Relaxed point defects in Cu2MgGeSe4 (I-42m)

Each is one defect in a periodic cell, named by the atoms that it adds and removes. Nearby atoms may have rearranged, and its site needn't be the most stable one. Unless it was free, the lattice is the bulk crystal's, which may come from another functional.

One Se vacancy (Cu16Ge8Mg8Se31), relaxed in r2SCAN+rVV10:
63
Lattice="-11.3977 0 0 0 -11.3977 0 5.6989 5.6989 10.9974" pbc="T T T"
Mg 0.009 -5.676 0.041
Ge -2.863 -2.863 0.036
Mg -5.676 0.009 0.041
Se -4.194 -7.188 1.443
Se -7.188 -4.194 1.443
Se -1.536 -9.925 1.453
Se -7.175 -9.833 1.488
Se -9.833 -7.175 1.488
Se -1.497 -4.179 1.506
Se -9.925 -1.536 1.453
Se -4.179 -1.497 1.506
Cu -0.265 -8.22 2.421
Cu -8.22 -0.265 2.421
Cu -5.654 -8.493 2.807
Cu -8.493 -5.654 2.807
Cu -2.853 -5.708 2.771
Cu -5.708 -2.853 2.771
Cu -0.044 -2.805 2.834
Cu -2.805 -0.044 2.834
Se 1.334 -4.355 4.05
Se -4.355 1.334 4.05
Se -7.086 -7.086 4.098
Se -1.393 -7.08 4.108
Se -4.353 -4.353 4.069
Se -7.08 -1.393 4.108
Se -1.165 -1.165 4.126
Mg -2.743 -2.743 5.416
Ge 0.373 0.373 5.39
Mg 2.703 2.703 5.431
Ge -5.709 -5.709 5.529
Ge 0.002 -5.705 5.502
Ge -5.705 0.002 5.502
Mg 2.774 -2.854 5.598
Mg -2.854 2.774 5.598
Se 1.342 -7.09 6.928
Se -1.362 -4.356 6.929
Se -4.356 -1.362 6.929
Se -7.09 1.342 6.928
Se -4.37 -7.057 6.983
Se -7.057 -4.37 6.983
Se 1.305 -1.299 6.954
Se -1.299 1.305 6.954
Cu -2.839 -5.712 8.244
Cu -5.712 -2.839 8.244
Cu -0.021 -2.841 8.208
Cu -2.841 -0.021 8.208
Cu 2.825 -5.73 8.251
Cu 2.839 -0.027 8.251
Cu -5.73 2.825 8.251
Cu -0.027 2.839 8.251
Se -4.204 -4.204 9.528
Se 1.489 -4.191 9.525
Se -1.518 -1.518 9.527
Se -4.191 1.489 9.525
Se 1.515 1.515 9.54
Se 4.219 -1.486 9.564
Se -1.486 4.219 9.564
Se 4.175 4.175 9.561
Ge -2.861 -2.861 10.976
Ge 2.845 -2.844 10.978
Mg -0.001 -0.001 10.96
Ge -2.844 2.845 10.978
Mg 5.692 5.692 10.982
